Relaxed structures: I4/m Ti5Se4(110) on Fm-3m TaC(100)

4 cells of Ti5Se4(110) on 10 of TaC(100), with [001] along [01-3]; the film is strained by +3.1% and +1.1% in the plane and −1.2% along its normal. The learned potential PET-MAD placed the film on the substrate, for up to three pairs of terminations. DFT then relaxed up to 6 Å on each side of the interface, with the rest of the substrate held and the rest of the film rigid, and the same atoms of each slab alone.

The interface (60 C, 32 Se, 60 Ta and 40 Ti atoms), relaxed in r2SCAN+rVV10:
192
Lattice="3.1504 6.3008 0 -12.6015 6.3008 0 0 0 38.4" pbc="T T F"
C -6.297 3.153 6.779
C -3.147 3.153 6.779
C 0.004 3.153 6.779
C -12.598 6.303 6.779
C -9.447 6.303 6.779
C -6.297 6.303 6.779
C -3.147 6.303 6.779
C 0.004 6.303 6.779
C -9.447 9.454 6.779
C -6.297 9.454 6.779
Ta -1.571 1.579 7.002
Ta -7.872 4.73 7.002
Ta -4.722 4.73 7.002
Ta -1.571 4.73 7.002
Ta 1.579 4.73 7.002
Ta -11.022 7.88 7.002
Ta -7.872 7.88 7.002
Ta -4.721 7.88 7.002
Ta -1.571 7.88 7.002
Ta -7.872 11.03 7.002
Ta 0 0 9.139
C -1.575 1.576 9.06
Ta -6.3 3.15 9.139
Ta -3.15 3.15 9.139
Ta 0 3.15 9.139
C -7.875 4.726 9.06
C -4.725 4.726 9.06
C -1.574 4.726 9.06
C 1.576 4.726 9.06
Ta -9.451 6.301 9.139
Ta -6.3 6.301 9.139
Ta -3.15 6.301 9.139
Ta 0 6.301 9.139
C -11.026 7.876 9.06
C -7.875 7.876 9.06
C -4.725 7.876 9.06
C -1.574 7.876 9.06
Ta -9.451 9.451 9.139
Ta -6.3 9.451 9.139
C -7.875 11.027 9.06
C 0 0 11.31
Ta -1.575 1.575 11.31
C -6.301 3.15 11.31
C -3.15 3.15 11.31
C 0 3.15 11.31
Ta -7.876 4.726 11.31
Ta -4.726 4.726 11.31
Ta -1.575 4.726 11.31
Ta 1.575 4.726 11.31
C -9.451 6.301 11.31
C -6.301 6.301 11.31
C -3.15 6.301 11.31
C 0 6.301 11.31
Ta -11.026 7.876 11.31
Ta -7.876 7.876 11.31
Ta -4.726 7.876 11.31
Ta -1.575 7.876 11.31
C -9.451 9.451 11.31
C -6.301 9.451 11.31
Ta -7.876 11.026 11.31
C -1.574 1.573 13.503
Ta -3.158 3.139 13.55
Ta -0.003 3.147 13.547
C -7.875 4.725 13.526
C -4.733 4.722 13.543
C -1.578 4.725 13.498
C 1.577 4.725 13.506
Ta -3.161 6.301 13.548
Ta 0.004 6.301 13.546
C -11.02 7.882 13.532
C -7.873 7.876 13.524
C -4.73 7.877 13.529
C -1.586 7.872 13.531
Ta -9.443 9.455 13.548
C -7.873 11.031 13.539
Ta -6.311 3.156 13.554
Ta -12.595 6.308 13.551
Ta -9.443 6.295 13.554
Ta -6.305 6.306 13.579
Ta -6.298 9.45 13.569
Ta -1.587 1.582 15.701
Ta -1.605 4.719 15.692
Ta 1.599 4.738 15.709
Ta -7.9 7.898 15.748
C 0.005 0.016 15.765
C -3.163 3.136 15.75
C 0.009 3.156 15.759
Ta -7.889 4.731 15.759
Ta -4.725 4.686 15.792
C -9.44 6.311 15.773
C -6.304 6.296 15.796
C -3.164 6.287 15.754
C -0.009 6.291 15.753
Ta -11 7.865 15.76
Ta -4.712 7.862 15.752
Ta -1.601 7.87 15.761
C -3.165 9.44 15.805
C -9.445 9.47 15.756
C -6.296 9.455 15.791
Ta -7.864 11.064 15.8
Ta 0.018 3.174 17.833
Ta -0.022 6.27 17.837
Ta -0.059 0.072 17.863
Ta -3.104 3.089 17.854
C -1.562 4.685 17.902
Ta -3.166 6.226 17.875
Ta -9.42 6.346 17.934
Ta -6.306 6.31 17.872
Ta -6.288 9.427 17.905
Ta -3.178 9.442 17.941
Ta -9.472 9.527 17.873
C -1.568 1.581 17.971
C -7.874 4.717 18.007
C 1.553 4.765 17.987
C -7.851 7.88 17.991
C -1.631 7.813 18.058
C -4.739 7.87 18.095
C -7.898 11.079 18.104
C -4.725 4.678 18.185
C -10.997 7.936 18.156
Ti -8.181 11.46 20.212
Ti -4.383 4.237 20.331
Ti -2.591 7.386 20.41
Ti -9.864 8.551 20.527
Se -3.241 1.774 20.611
Se -8.905 6.157 20.619
Se -1.83 4.835 20.696
Se -7.187 9.221 20.677
Se 0.329 1.592 21.346
Se 2.006 4.743 21.289
Se -5.106 6.484 21.318
Se -3.553 9.645 21.272
Ti -1.758 2.859 22.348
Ti -0.21 5.959 22.293
Ti -7.324 7.412 22.363
Ti -5.736 10.588 22.367
Ti -10.211 6.914 22.73
Ti -1.519 8.584 22.708
Ti -3.078 5.512 22.792
Ti -8.62 10.004 22.76
Ti 1.13 3.247 23.189
Ti -5.903 4.875 23.188
Ti 2.737 6.317 23.195
Ti -4.32 8.042 23.187
Se -1 4.417 24.226
Se -8.149 5.885 24.229
Se 0.562 7.536 24.166
Se -6.549 9.024 24.237
Ti -3.455 3.649 24.89
Ti -1.89 6.799 24.915
Ti -9.005 8.304 24.92
Ti -7.452 11.441 24.898
Se -4.41 6.087 24.993
Se -11.515 7.59 24.964
Se -2.806 9.229 24.962
Se -9.955 10.733 24.98
Se -2.521 3.119 27.257
Ti -3.458 5.564 27.336
Se -0.946 6.269 27.257
Ti -10.547 7.14 27.336
Se -8.034 7.844 27.257
Ti -1.883 8.715 27.336
Ti -8.971 10.29 27.336
Se -6.459 10.994 27.257
Se 1.159 3.252 28.053
Se -5.929 4.827 28.053
Se 2.734 6.402 28.053
Se -4.354 7.978 28.053
Ti -1.018 4.34 29.022
Ti -8.106 5.915 29.022
Ti 0.557 7.49 29.022
Ti -6.531 9.066 29.022
Ti -3.855 3.793 29.433
Ti -2.28 6.944 29.433
Ti -9.368 8.519 29.433
Ti -7.793 11.669 29.433
Ti 0.378 1.674 29.963
Ti 1.953 4.824 29.963
Ti -5.136 6.399 29.963
Ti -3.56 9.55 29.963
Se -1.785 2.753 30.935
Se -0.21 5.904 30.935
Se -7.299 7.479 30.935
Se -5.723 10.629 30.935
Ti -2.675 5.171 31.351
Ti -9.763 6.746 31.351
Ti -1.1 8.321 31.351
Ti -8.188 9.896 31.351
Se -5.149 4.437 31.695
Se -3.573 7.587 31.695
Se -10.662 9.163 31.695
Se -9.087 12.313 31.695

The strained slab of I4/m Ti5Se4(110) alone (32 Se and 40 Ti atoms), relaxed in r2SCAN+rVV10:
72
Lattice="3.1504 6.3008 0 -12.6015 6.3008 0 0 0 25.6" pbc="T T F"
Se -3.545 1.873 7.216
Se -1.968 5.022 7.216
Se -9.057 6.598 7.216
Se -7.482 9.748 7.216
Ti -4.445 4.294 7.556
Ti -11.535 5.867 7.556
Ti -2.872 7.441 7.556
Ti -9.959 9.018 7.556
Se 0.194 1.972 7.983
Se -6.894 3.547 7.982
Se 1.769 5.123 7.983
Se -5.32 6.698 7.984
Ti -1.966 3.051 8.947
Ti -9.054 4.627 8.947
Ti -0.39 6.203 8.947
Ti -7.479 7.778 8.947
Ti -4.857 2.529 9.466
Ti -3.281 5.679 9.466
Ti -10.37 7.254 9.466
Ti -8.794 10.405 9.466
Ti -0.643 0.422 9.889
Ti 0.933 3.572 9.889
Ti -6.156 5.146 9.889
Ti -4.58 8.298 9.889
Se -2.8 1.5 10.845
Se -1.225 4.65 10.845
Se -8.313 6.225 10.845
Se -6.738 9.376 10.845
Ti -3.679 3.909 11.554
Ti -10.768 5.484 11.554
Ti -2.105 7.059 11.554
Ti -9.193 8.634 11.554
Se -6.201 3.201 11.661
Se -4.627 6.352 11.661
Se -11.715 7.927 11.661
Se -10.14 11.077 11.661
Se -2.719 3.424 13.932
Se -9.808 5 13.932
Se -1.144 6.575 13.932
Se -8.233 8.15 13.932
Ti -5.231 2.72 14.011
Ti -3.656 5.87 14.011
Ti -10.745 7.445 14.011
Ti -9.169 10.596 14.011
Se -0.615 0.407 14.728
Se 0.961 3.558 14.728
Se -6.128 5.133 14.728
Se -4.552 8.284 14.728
Ti -2.791 1.496 15.697
Ti -1.216 4.646 15.697
Ti -8.304 6.221 15.697
Ti -6.729 9.371 15.697
Ti -4.053 4.099 16.108
Ti -11.142 5.674 16.108
Ti -2.478 7.25 16.108
Ti -9.566 8.825 16.108
Ti 0.18 1.98 16.638
Ti -6.909 3.555 16.638
Ti 1.755 5.13 16.638
Ti -5.334 6.705 16.638
Se -1.983 3.059 17.61
Se -9.072 4.634 17.61
Se -0.408 6.209 17.61
Se -7.497 7.785 17.61
Ti -4.448 2.326 18.026
Ti -2.873 5.477 18.026
Ti -9.961 7.052 18.026
Ti -8.386 10.202 18.026
Se -5.347 4.743 18.37
Se -12.435 6.318 18.37
Se -3.771 7.893 18.37
Se -10.86 9.468 18.37
